Relaxed structures from a DFT study of C on In's site in free-standing monolayer InSe

They can include metastable forms and reference structures, such as a clean host or a free molecule. Learned potentials proposed many of the starting structures, and made any amorphous part.

A slab (CIn71Se72, charge +2, net moment 1 μB), relaxed in r2SCAN+rVV10:
144
Lattice="24.0428 0 0 -12.0214 20.8217 0 0 0 21" pbc="T T F"
Se 4.043 2.334 7.75
Se 19.998 2.334 7.751
Se -2.005 5.793 7.817
Se 2.005 5.794 7.816
Se -8.006 16.189 7.818
Se 8.004 16.19 7.817
Se 12.021 16.153 7.751
Se -6.001 19.661 7.816
Se 6.001 19.66 7.817
Se 8.017 2.307 7.89
Se 12.023 2.304 7.905
Se 16.026 2.307 7.89
Se 6.006 5.79 7.888
Se 10.011 5.78 7.946
Se 14.035 5.78 7.939
Se 18.034 5.79 7.885
Se -4.017 9.247 7.894
Se 0.001 9.248 7.891
Se 4.015 9.249 7.888
Se 8.006 9.26 7.904
Se 12.023 9.265 7.938
Se 16.034 9.258 7.893
Se -6.022 12.72 7.894
Se -2.01 12.721 7.935
Se 2.013 12.721 7.923
Se 6.019 12.722 7.889
Se 10.011 12.726 7.89
Se 14.031 12.724 7.886
Se -4.011 16.199 7.891
Se 0.001 16.206 7.922
Se 4.011 16.198 7.885
Se -2.004 19.675 7.889
Se 2.005 19.674 7.889
Se 0 2.193 8.081
Se -10.122 19.726 8.083
Se 10.122 19.726 8.084
In 4.06 0.054 9.061
In 19.982 0.054 9.061
In 2.076 3.488 9.061
In 6 3.465 9.133
In 18.042 3.467 9.134
In 21.966 3.486 9.06
In 0 6.913 9.121
In 12.023 13.892 9.134
In 10.038 17.279 9.061
In 14.002 17.28 9.061
In -6.034 17.366 9.122
In 6.03 17.363 9.122
In 10.016 3.445 9.176
In 14.029 3.448 9.176
In -3.993 6.927 9.154
In 3.989 6.933 9.154
In 12.026 6.944 9.178
In 7.99 6.953 9.175
In 16.052 6.954 9.176
In -6.012 10.411 9.18
In -2.01 10.385 9.163
In 2.012 10.39 9.163
In 6.003 10.417 9.18
In 10 10.426 9.175
In 14.048 10.425 9.176
In -8.018 13.901 9.155
In -4.033 13.89 9.163
In 0.006 13.886 9.164
In 4.031 13.89 9.164
In 8.012 13.902 9.154
In -2.017 17.369 9.164
In 2.022 17.368 9.164
In -4.023 20.809 9.154
In 0.001 20.812 9.181
In 4.023 20.81 9.155
In 0 0.001 9.545
C 0 0.001 11.815
In 3.985 0.109 11.824
In 20.057 0.108 11.824
In 2.085 3.396 11.824
In 21.957 3.394 11.823
In 10.122 17.317 11.824
In 13.918 17.319 11.824
In 5.998 3.464 11.93
In 18.044 3.466 11.931
In -3.972 6.889 11.947
In 0 6.879 11.905
In 3.968 6.896 11.946
In -8.04 13.938 11.947
In 8.035 13.939 11.948
In 12.023 13.894 11.931
In -6.063 17.382 11.906
In 6.059 17.38 11.907
In -4.066 20.81 11.948
In 4.066 20.812 11.948
In 10.012 3.44 11.963
In 14.033 3.444 11.963
In 12.026 6.944 11.973
In 7.985 6.952 11.963
In 16.058 6.953 11.962
In -6.009 10.412 11.967
In -2.008 10.374 11.951
In 2.01 10.38 11.95
In 6.001 10.419 11.967
In 9.998 10.431 11.963
In 14.05 10.43 11.962
In -4.041 13.897 11.951
In 0.006 13.886 11.96
In 4.039 13.897 11.95
In -2.027 17.373 11.951
In 2.032 17.372 11.951
In 0.002 20.809 11.968
Se 0 1.821 12.734
Se -10.444 19.912 12.733
Se 10.445 19.912 12.732
Se 3.999 2.31 13.247
Se 7.987 2.303 13.217
Se 12.023 2.304 13.239
Se 16.056 2.303 13.218
Se 20.042 2.31 13.247
Se -1.954 5.654 13.188
Se 1.955 5.655 13.19
Se 5.987 5.767 13.218
Se 10.004 5.777 13.196
Se 14.042 5.777 13.204
Se 18.053 5.767 13.222
Se -4.001 9.213 13.222
Se 0.002 9.194 13.192
Se 3.999 9.215 13.228
Se 8.006 9.261 13.239
Se 12.023 9.273 13.204
Se 16.035 9.258 13.25
Se -2.017 12.717 13.18
Se 2.02 12.716 13.191
Se -6.043 12.751 13.223
Se 6.04 12.753 13.228
Se 10.022 12.754 13.218
Se 14.02 12.752 13.222
Se -4.058 16.226 13.194
Se 0.001 16.213 13.193
Se 4.058 16.224 13.2
Se 12.021 16.203 13.247
Se -8.102 16.303 13.19
Se 8.1 16.303 13.19
Se -6.146 19.687 13.192
Se -2.042 19.678 13.229
Se 2.043 19.677 13.229
Se 6.146 19.686 13.191

A slab (CIn71Se72, charge +1), relaxed in r2SCAN+rVV10:
144
Lattice="24.0428 0 0 -12.0214 20.8217 0 0 0 21" pbc="T T F"
Se 4.048 2.337 7.757
Se 19.998 2.337 7.756
Se -2.002 5.801 7.824
Se 2.005 5.801 7.823
Se -7.999 16.188 7.824
Se 8.002 16.188 7.823
Se 12.023 16.15 7.756
Se -5.995 19.659 7.822
Se 5.999 19.658 7.824
Se 8.028 2.313 7.889
Se 12.024 2.313 7.896
Se 16.019 2.313 7.891
Se 6.016 5.796 7.89
Se 10.021 5.786 7.9
Se 14.026 5.786 7.9
Se 18.03 5.796 7.891
Se -4.007 9.257 7.897
Se 0.002 9.261 7.878
Se 4.011 9.257 7.897
Se 8.015 9.256 7.896
Se 12.024 9.254 7.9
Se 16.032 9.256 7.897
Se -6.008 12.723 7.897
Se -2 12.726 7.887
Se 2.004 12.726 7.886
Se 6.012 12.723 7.897
Se 10.012 12.717 7.89
Se 14.034 12.717 7.89
Se -4.001 16.193 7.876
Se 0.002 16.194 7.886
Se 4.004 16.193 7.877
Se -1.999 19.667 7.897
Se 2.003 19.667 7.897
Se 0.002 2.197 8.088
Se -10.118 19.726 8.086
Se 10.122 19.725 8.089
In 4.067 0.054 9.063
In 19.979 0.055 9.063
In 2.081 3.496 9.064
In 6.014 3.473 9.133
In 18.033 3.472 9.135
In 21.965 3.495 9.063
In 0.002 6.938 9.123
In 12.024 13.881 9.134
In 10.037 17.275 9.062
In 14.008 17.277 9.063
In -6.012 17.355 9.122
In 6.015 17.354 9.123
In 12.023 0.004 9.178
In 10.027 3.474 9.174
In 14.02 3.474 9.175
In -3.996 6.94 9.155
In 3.999 6.94 9.154
In 8.021 6.947 9.174
In 12.023 6.942 9.179
In 16.025 6.947 9.175
In -6.011 10.411 9.178
In -1.999 10.416 9.163
In 2.002 10.416 9.163
In 6.015 10.411 9.178
In 10.018 10.405 9.174
In 14.029 10.405 9.174
In -8.01 13.892 9.153
In -4 13.883 9.163
In 0.002 13.882 9.165
In 4.004 13.883 9.163
In 8.013 13.892 9.153
In -2 17.348 9.163
In 2.003 17.348 9.163
In -4.012 20.816 9.153
In 4.016 20.816 9.154
In 0.003 0.002 9.547
C 0.002 0.002 11.816
In 3.992 0.108 11.824
In 20.055 0.109 11.824
In 2.09 3.403 11.825
In 21.956 3.402 11.824
In 10.122 17.313 11.823
In 13.924 17.315 11.824
In 6.013 3.472 11.928
In 18.035 3.471 11.93
In -3.975 6.902 11.947
In 0.002 6.905 11.907
In 3.979 6.902 11.946
In -1.997 10.405 11.948
In 2 10.405 11.948
In -8.032 13.928 11.945
In -4.009 13.89 11.948
In 4.013 13.89 11.948
In 8.036 13.929 11.945
In 12.024 13.883 11.929
In -6.04 17.371 11.906
In -2.01 17.352 11.947
In 2.014 17.352 11.948
In 6.044 17.371 11.907
In -4.055 20.817 11.945
In 4.059 20.816 11.946
In 12.024 0.001 11.965
In 10.023 3.469 11.959
In 14.023 3.469 11.96
In 8.016 6.946 11.959
In 12.023 6.942 11.966
In 16.031 6.946 11.96
In -6.008 10.412 11.965
In 6.013 10.412 11.965
In 10.016 10.41 11.959
In 14.031 10.41 11.959
In 0.002 13.882 11.952
Se 0.002 1.824 12.731
Se -10.441 19.912 12.732
Se 10.446 19.911 12.73
Se 4.006 2.313 13.241
Se 7.999 2.309 13.214
Se 12.023 2.312 13.242
Se 16.048 2.309 13.214
Se 20.041 2.313 13.244
Se -1.952 5.662 13.184
Se 1.956 5.663 13.185
Se 5.999 5.773 13.214
Se 10.014 5.782 13.236
Se 14.033 5.782 13.237
Se 18.048 5.773 13.215
Se -3.991 9.224 13.217
Se 0.002 9.207 13.205
Se 3.996 9.224 13.216
Se 8.014 9.257 13.242
Se 12.023 9.262 13.236
Se 16.033 9.257 13.242
Se -2.007 12.723 13.224
Se 2.011 12.722 13.224
Se 10.023 12.744 13.213
Se 14.024 12.743 13.214
Se -6.029 12.754 13.216
Se 6.033 12.753 13.216
Se -4.047 16.22 13.205
Se 0.002 16.202 13.224
Se 4.05 16.22 13.205
Se 12.023 16.2 13.243
Se -8.094 16.3 13.182
Se 8.097 16.3 13.184
Se -6.139 19.684 13.184
Se -2.036 19.67 13.216
Se 2.04 19.67 13.216
Se 6.143 19.684 13.184

A slab (CIn71Se72, net moment 1 μB), relaxed in r2SCAN+rVV10:
144
Lattice="24.0428 0 0 -12.0214 20.8217 0 0 0 21" pbc="T T F"
Se 12.022 16.125 7.72
Se 3.967 2.373 7.816
Se 20.078 2.373 7.818
Se 8.004 9.23 7.846
Se 12.023 9.226 7.843
Se 16.041 9.23 7.845
Se -5.998 12.706 7.838
Se 6.001 12.706 7.839
Se 10.006 12.686 7.822
Se 14.04 12.686 7.823
Se -7.992 16.157 7.756
Se -4.003 16.195 7.833
Se 0.001 16.201 7.845
Se 4.006 16.195 7.834
Se 7.995 16.157 7.759
Se -6.012 19.663 7.798
Se 6.014 19.662 7.798
Se 7.999 2.312 7.869
Se 12.023 2.308 7.867
Se 16.047 2.312 7.87
Se -1.973 5.762 7.897
Se 1.977 5.762 7.897
Se 5.992 5.781 7.877
Se 10.012 5.768 7.861
Se 14.034 5.767 7.863
Se 18.054 5.781 7.877
Se -3.992 9.245 7.865
Se 0.001 9.242 7.891
Se 3.995 9.245 7.865
Se -1.997 12.724 7.852
Se 2 12.724 7.853
Se -2.008 19.674 7.863
Se 2.011 19.675 7.865
Se -10.092 19.66 7.954
Se 10.094 19.661 7.954
Se 0.002 2.182 8.233
In 4.014 0.043 9.02
In 20.03 0.042 9.021
In 10.024 17.254 9.022
In 14.022 17.253 9.021
In 12.022 -0.002 9.145
In 5.981 3.461 9.138
In 10.012 3.458 9.141
In 14.033 3.457 9.141
In 18.064 3.461 9.139
In 8.006 6.925 9.137
In 12.023 6.918 9.131
In 16.04 6.926 9.138
In -6.004 10.396 9.124
In -2 10.417 9.145
In 2.004 10.416 9.145
In 6.007 10.396 9.125
In 10.013 10.379 9.111
In 14.032 10.379 9.111
In 12.022 13.847 9.066
In -8.007 13.87 9.089
In -4.005 13.881 9.114
In 0.001 13.888 9.126
In 4.008 13.881 9.115
In 8.011 13.869 9.09
In -6.031 17.345 9.073
In 6.033 17.345 9.074
In -2.005 17.352 9.119
In 2.008 17.351 9.12
In -4.03 20.814 9.126
In 4.034 20.814 9.128
In -3.979 6.935 9.154
In 0.001 6.937 9.197
In 3.982 6.935 9.154
In 2.059 3.506 9.288
In 21.987 3.505 9.288
In 12.022 20.682 9.447
C 12.023 20.071 11.549
In 3.908 0.115 11.779
In 20.135 0.114 11.78
In 10.065 17.238 11.79
In 13.982 17.236 11.788
In 5.962 3.456 11.929
In 10.008 3.452 11.925
In 14.037 3.451 11.926
In 18.083 3.457 11.93
In 8.004 6.923 11.921
In 12.023 6.916 11.917
In 16.042 6.923 11.921
In -3.982 6.957 11.941
In 3.985 6.958 11.941
In -6.016 10.419 11.909
In -2.008 10.44 11.929
In 2.01 10.44 11.93
In 6.019 10.419 11.91
In 10.014 10.379 11.895
In 14.032 10.379 11.895
In 12.022 13.832 11.855
In -4.018 13.903 11.898
In 0.001 13.905 11.912
In 4.021 13.903 11.9
In 8.029 13.893 11.881
In 16.017 13.893 11.88
In -6.058 17.365 11.858
In -2.015 17.362 11.902
In 2.018 17.362 11.904
In 6.061 17.365 11.86
In -4.084 20.817 11.917
In 0.001 20.819 11.931
In 4.088 20.817 11.918
In 0.001 6.963 11.989
In -1.931 3.496 12.063
In 1.934 3.496 12.063
Se -10.466 19.759 12.669
Se 10.469 19.76 12.67
Se 0.001 2.227 13.131
Se 10.019 12.707 13.148
Se 14.027 12.707 13.147
Se -6.183 19.68 13.119
Se 6.186 19.679 13.122
Se 3.989 2.286 13.244
Se 7.988 2.304 13.188
Se 12.023 2.308 13.203
Se 16.057 2.303 13.19
Se 20.057 2.286 13.244
Se 5.997 5.776 13.194
Se 10.014 5.769 13.195
Se 14.032 5.769 13.194
Se 18.049 5.776 13.195
Se 8.013 9.245 13.187
Se 12.023 9.24 13.177
Se 16.033 9.245 13.187
Se -4.017 9.288 13.199
Se 0.001 9.311 13.214
Se 4.02 9.288 13.2
Se -6.028 12.749 13.167
Se 6.031 12.749 13.168
Se -2.014 12.768 13.188
Se 2.016 12.767 13.188
Se 12.023 16.135 13.154
Se -8.054 16.221 13.16
Se -4.05 16.231 13.154
Se 0.001 16.225 13.181
Se 4.053 16.231 13.156
Se 8.057 16.221 13.16
Se -2.047 19.674 13.176
Se 2.049 19.675 13.176
Se -2.012 5.854 13.28
Se 2.014 5.855 13.28

A slab (CIn71Se72, net moment 1 μB), relaxed in r2SCAN+rVV10:
144
Lattice="24.0428 0 0 -12.0214 20.8217 0 0 0 21" pbc="T T F"
Se 4.071 2.351 7.72
Se 8.057 2.322 7.823
Se 12.052 2.317 7.848
Se 20.007 2.253 7.812
Se -1.998 5.788 7.802
Se 2.027 5.823 7.759
Se 6.039 5.817 7.824
Se 10.045 5.8 7.845
Se 0.002 9.26 7.837
Se 4.021 9.275 7.842
Se 8.033 9.279 7.848
Se -2.005 12.723 7.85
Se -8.009 16.198 7.797
Se -4.003 16.194 7.835
Se 11.956 16.2 7.813
Se -5.967 19.666 7.758
Se -1.979 19.666 7.84
Se 16.045 2.299 7.879
Se 14.047 5.788 7.865
Se 18.043 5.772 7.869
Se -4.009 9.248 7.863
Se 12.035 9.271 7.864
Se 16.037 9.259 7.87
Se -6.018 12.725 7.864
Se 2.005 12.731 7.855
Se 6.015 12.743 7.868
Se 10.013 12.746 7.877
Se 14.02 12.74 7.867
Se 0.007 16.192 7.855
Se 4.02 16.202 7.892
Se 8.018 16.229 7.89
Se 2.022 19.66 7.867
Se 6.043 19.651 7.89
Se 0.043 2.25 7.953
Se -10.054 19.733 7.954
Se 10.135 19.733 8.233
In 4.088 0.054 9.021
In 2.091 3.516 9.021
In 22.003 3.456 9.017
In 13.995 17.326 9.019
In 8.028 0.002 9.089
In 12.04 0.005 9.127
In 6.043 3.489 9.067
In 10.051 3.482 9.114
In 14.047 3.471 9.14
In 18.06 3.451 9.139
In -3.989 6.928 9.128
In 0.02 6.929 9.077
In 16.047 6.943 9.144
In 4.016 6.952 9.092
In 8.041 6.964 9.114
In 12.044 6.954 9.133
In -6.005 10.414 9.146
In -2 10.409 9.123
In 2.006 10.414 9.118
In 6.024 10.425 9.128
In 10.03 10.431 9.139
In 14.036 10.426 9.143
In -8.018 13.906 9.123
In -4.007 13.885 9.122
In -0.002 13.88 9.13
In 4.005 13.882 9.148
In 12.018 13.914 9.137
In 2.004 17.349 9.148
In -6.014 17.374 9.074
In -2 17.352 9.116
In 8.01 13.91 9.155
In 6.018 17.355 9.194
In 4.03 20.803 9.155
In 19.978 0.03 9.278
In 10.015 17.286 9.275
In 0.12 0.071 9.452
C 0.658 0.379 11.549
In 4.086 0.099 11.788
In 21.994 3.329 11.776
In 2.128 3.487 11.789
In 13.885 17.382 11.777
In 8 0.006 11.88
In 12.014 0.004 11.911
In 18.073 3.437 11.931
In 6.057 3.497 11.856
In 10.049 3.481 11.897
In 14.048 3.47 11.924
In -3.964 6.879 11.918
In 0.018 6.894 11.862
In 4.005 6.924 11.883
In 16.053 6.941 11.929
In 8.04 6.961 11.897
In 12.043 6.952 11.918
In -6.003 10.414 11.933
In -2.003 10.395 11.906
In 1.995 10.391 11.902
In 6.01 10.402 11.912
In 10.03 10.43 11.923
In 14.038 10.431 11.927
In -8.046 13.95 11.914
In -4.02 13.89 11.905
In -0.016 13.872 11.915
In 3.988 13.864 11.932
In 7.992 13.896 11.942
In 12.013 13.933 11.928
In 1.98 17.344 11.932
In -6.042 17.389 11.859
In -2.024 17.354 11.9
In 4.009 20.795 11.942
In 5.995 17.342 11.987
In 9.963 17.397 12.048
In 8.027 20.752 12.051
Se 0.146 1.878 12.671
Se -10.32 20.008 12.669
Se 8.031 2.322 13.149
Se -1.929 5.629 13.118
Se 6.028 5.794 13.15
Se -8.109 16.335 13.119
Se 10.106 19.716 13.099
Se 4.062 2.345 13.153
Se 12.033 2.318 13.189
Se 16.047 2.306 13.195
Se 20.074 2.31 13.243
Se 2.005 5.734 13.163
Se 10.031 5.791 13.179
Se 14.042 5.788 13.197
Se 18.057 5.767 13.192
Se -3.99 9.213 13.181
Se -0.005 9.199 13.158
Se 3.999 9.226 13.17
Se 8.025 9.261 13.189
Se 12.034 9.266 13.196
Se 16.038 9.259 13.204
Se -2.026 12.712 13.182
Se 1.976 12.696 13.192
Se 5.992 12.7 13.201
Se 10.021 12.744 13.194
Se -6.038 12.76 13.177
Se 14.024 12.755 13.19
Se -4.056 16.218 13.156
Se -0.038 16.186 13.19
Se 3.964 16.17 13.216
Se 12.038 16.23 13.239
Se -6.052 19.689 13.16
Se -2.032 19.672 13.169
Se 1.973 19.661 13.201
Se 7.964 16.157 13.279
Se 5.952 19.64 13.28

A slab (CIn71Se72, net moment 1 μB), relaxed in r2SCAN+rVV10:
144
Lattice="24.0428 0 0 -12.0214 20.8217 0 0 0 21" pbc="T T F"
Se 12.02 16.122 7.718
Se 3.966 2.371 7.814
Se 20.075 2.371 7.815
Se 12.021 9.222 7.846
Se 16.04 9.227 7.848
Se -6 12.702 7.842
Se 5.998 12.703 7.842
Se 10.003 12.682 7.824
Se 14.038 12.683 7.825
Se -7.993 16.154 7.757
Se -4.004 16.192 7.837
Se 0 16.197 7.849
Se 4.003 16.191 7.837
Se 7.992 16.153 7.76
Se -6.013 19.659 7.799
Se 6.011 19.659 7.8
Se 7.998 2.309 7.872
Se 12.021 2.305 7.871
Se 16.044 2.309 7.872
Se -1.975 5.76 7.896
Se 1.974 5.76 7.896
Se 5.99 5.778 7.88
Se 10.01 5.765 7.866
Se 14.032 5.764 7.867
Se 18.051 5.778 7.88
Se -3.994 9.241 7.869
Se -0.001 9.24 7.896
Se 3.993 9.242 7.869
Se 8.002 9.227 7.85
Se -1.999 12.721 7.857
Se 1.998 12.721 7.858
Se -2.009 19.671 7.867
Se 2.008 19.671 7.868
Se -10.094 19.658 7.954
Se 10.092 19.659 7.953
Se 0 2.18 8.231
In 4.012 0.041 9.019
In 20.029 0.041 9.02
In 10.023 17.253 9.021
In 14.02 17.25 9.02
In 5.979 3.457 9.139
In 10.011 3.455 9.145
In 14.031 3.454 9.145
In 18.062 3.457 9.14
In 8.004 6.922 9.142
In 12.021 6.915 9.136
In 16.038 6.923 9.141
In -2.003 10.414 9.15
In 6.005 10.393 9.13
In 10.012 10.376 9.115
In 14.03 10.376 9.115
In 18.036 10.392 9.129
In 12.02 13.846 9.066
In -4.007 13.878 9.118
In -0.001 13.885 9.132
In 4.006 13.879 9.119
In 8.009 13.866 9.092
In 16.034 13.867 9.091
In -6.033 17.342 9.074
In -2.006 17.348 9.124
In 2.006 17.348 9.124
In 6.031 17.341 9.075
In -4.032 20.81 9.13
In -0.001 20.817 9.149
In 4.031 20.81 9.131
In -3.98 6.93 9.156
In -0.001 6.933 9.198
In 3.979 6.931 9.156
In 2.002 10.413 9.15
In 2.057 3.503 9.286
In 21.985 3.503 9.286
In 12.02 20.682 9.448
C 12.02 20.066 11.548
In 3.907 0.112 11.777
In 20.135 0.111 11.779
In 10.063 17.234 11.788
In 13.979 17.233 11.787
In 10.006 3.448 11.93
In 14.036 3.448 11.93
In 5.959 3.452 11.931
In 18.082 3.452 11.931
In 8.002 6.92 11.925
In 12.021 6.913 11.921
In 16.039 6.921 11.925
In -3.983 6.953 11.943
In 3.982 6.953 11.943
In -2.01 10.437 11.934
In 2.009 10.436 11.934
In 6.017 10.416 11.914
In 10.012 10.376 11.899
In 14.03 10.376 11.898
In 18.025 10.415 11.913
In 12.02 13.83 11.855
In -4.021 13.901 11.903
In -0.001 13.902 11.918
In 4.019 13.901 11.904
In 8.027 13.888 11.882
In 16.015 13.89 11.881
In -6.061 17.361 11.859
In -2.017 17.359 11.907
In 2.016 17.359 11.908
In 6.059 17.361 11.861
In -4.087 20.813 11.92
In -0.001 20.816 11.935
In 4.086 20.813 11.921
In -0.001 6.959 11.99
In -1.934 3.492 12.061
In 1.933 3.492 12.061
Se -10.468 19.755 12.667
Se 10.468 19.756 12.669
Se -0.001 2.222 13.128
Se 14.024 12.705 13.148
Se -6.186 19.677 13.12
Se 6.185 19.676 13.122
Se 3.986 2.282 13.245
Se 7.986 2.3 13.191
Se 12.021 2.305 13.207
Se 16.056 2.3 13.192
Se 20.056 2.283 13.245
Se 5.994 5.771 13.196
Se 10.011 5.766 13.199
Se 14.03 5.766 13.198
Se 18.047 5.772 13.196
Se 8.011 9.242 13.191
Se 12.021 9.237 13.181
Se 16.03 9.242 13.192
Se -4.019 9.283 13.202
Se -0.001 9.306 13.217
Se 4.018 9.283 13.203
Se -6.031 12.746 13.17
Se 6.029 12.746 13.172
Se 10.018 12.704 13.15
Se -2.016 12.764 13.193
Se 2.014 12.764 13.193
Se 12.021 16.133 13.153
Se -8.057 16.219 13.161
Se -4.053 16.229 13.158
Se -0.001 16.221 13.186
Se 4.052 16.229 13.16
Se 8.056 16.218 13.16
Se -2.049 19.671 13.18
Se 2.047 19.671 13.179
Se -2.013 5.849 13.282
Se 2.011 5.849 13.281

A slab (CIn71Se72, net moment 1 μB), relaxed in r2SCAN+rVV10:
144
Lattice="24.0428 0 0 -12.0214 20.8217 0 0 0 21" pbc="T T F"
Se 4.031 2.33 7.771
Se 20.014 2.326 7.775
Se -1.998 5.794 7.834
Se 2.002 5.797 7.83
Se -8.004 16.194 7.826
Se 8.003 16.194 7.833
Se 12.02 16.168 7.772
Se -6.001 19.659 7.823
Se 6.006 19.656 7.836
Se 8.022 2.312 7.88
Se 12.025 2.313 7.884
Se 16.028 2.309 7.887
Se 6.01 5.793 7.883
Se 10.019 5.785 7.885
Se 14.029 5.784 7.886
Se 18.037 5.79 7.885
Se -4.007 9.253 7.886
Se 0.002 9.253 7.88
Se 4.011 9.255 7.891
Se 8.014 9.257 7.885
Se 12.023 9.256 7.886
Se 16.032 9.255 7.883
Se -6.011 12.724 7.884
Se -2.001 12.725 7.876
Se 2.006 12.725 7.88
Se 6.014 12.725 7.892
Se 10.012 12.725 7.886
Se 14.032 12.723 7.88
Se -4.006 16.196 7.873
Se 0.003 16.196 7.877
Se 4.01 16.197 7.883
Se -2 19.669 7.885
Se 2.007 19.668 7.89
Se 0.003 2.2 8.063
Se -10.115 19.724 8.05
Se 10.119 19.723 8.065
In 4.043 0.039 9.082
In 20.001 0.041 9.094
In 2.06 3.486 9.091
In 5.998 3.463 9.127
In 18.05 3.463 9.133
In 21.987 3.481 9.092
In 0.002 6.928 9.137
In -8.012 13.899 9.147
In -4.005 13.884 9.15
In 12.024 13.898 9.13
In 10.034 17.299 9.093
In 14.008 17.304 9.083
In -6.021 17.36 9.126
In 6.024 17.358 9.14
In -4.02 20.814 9.146
In 12.024 0.003 9.165
In 10.022 3.47 9.158
In 14.026 3.47 9.161
In -3.99 6.935 9.154
In 3.993 6.935 9.154
In 8.016 6.944 9.16
In 12.024 6.942 9.16
In 16.032 6.943 9.159
In -6.01 10.412 9.162
In -2.001 10.413 9.154
In 2.003 10.413 9.157
In 6.014 10.412 9.168
In 10.018 10.412 9.161
In 14.029 10.412 9.158
In 0.001 13.883 9.153
In 4.007 13.883 9.159
In 8.015 13.9 9.156
In -2.003 17.351 9.151
In 2.005 17.351 9.157
In 4.023 20.813 9.156
In 0.005 0.001 9.564
C 0.01 -0.001 11.838
In 3.971 0.064 11.845
In 13.951 17.36 11.846
In 20.082 0.059 11.857
In 2.037 3.414 11.853
In 22.014 3.402 11.854
In 5.995 3.462 11.918
In 10.019 3.467 11.942
In 14.03 3.467 11.945
In 18.057 3.46 11.924
In -3.969 6.906 11.944
In 0.003 6.902 11.923
In 3.976 6.908 11.945
In 8.012 6.943 11.944
In 12.024 6.942 11.946
In 16.036 6.942 11.943
In -6.007 10.414 11.949
In -1.999 10.405 11.938
In 2.001 10.405 11.941
In 10.017 10.416 11.945
In 14.03 10.416 11.942
In -8.027 13.93 11.938
In -4.012 13.89 11.934
In 0.001 13.883 11.939
In 4.013 13.889 11.943
In 8.028 13.929 11.947
In 12.024 13.905 11.922
In -6.045 17.374 11.913
In -2.012 17.354 11.935
In 2.012 17.354 11.941
In 6.047 17.371 11.927
In 10.085 17.357 11.855
In -4.053 20.812 11.938
In 4.057 20.81 11.947
In 12.023 -0.001 11.951
In 6.011 10.414 11.954
Se 0.009 1.893 12.761
Se -10.376 19.878 12.764
Se 10.388 19.873 12.761
Se 3.997 2.308 13.22
Se 7.999 2.311 13.197
Se 12.023 2.314 13.222
Se 16.049 2.312 13.202
Se 20.054 2.306 13.229
Se -1.966 5.694 13.198
Se 1.973 5.7 13.203
Se 6.002 5.771 13.2
Se 10.016 5.782 13.217
Se 14.032 5.783 13.218
Se 18.046 5.772 13.201
Se -3.997 9.234 13.208
Se 0 9.222 13.2
Se 4 9.234 13.211
Se 8.017 9.255 13.224
Se 12.024 9.26 13.217
Se 16.031 9.256 13.221
Se -6.024 12.745 13.205
Se -2.008 12.725 13.21
Se 2.006 12.724 13.214
Se 6.026 12.744 13.213
Se 10.027 12.742 13.201
Se 14.022 12.742 13.199
Se -4.038 16.215 13.194
Se -0.002 16.201 13.211
Se 4.036 16.213 13.203
Se 12.023 16.211 13.223
Se -8.074 16.273 13.19
Se 8.074 16.267 13.205
Se -6.105 19.681 13.192
Se -2.027 19.67 13.206
Se 2.027 19.67 13.211
Se 6.109 19.68 13.202
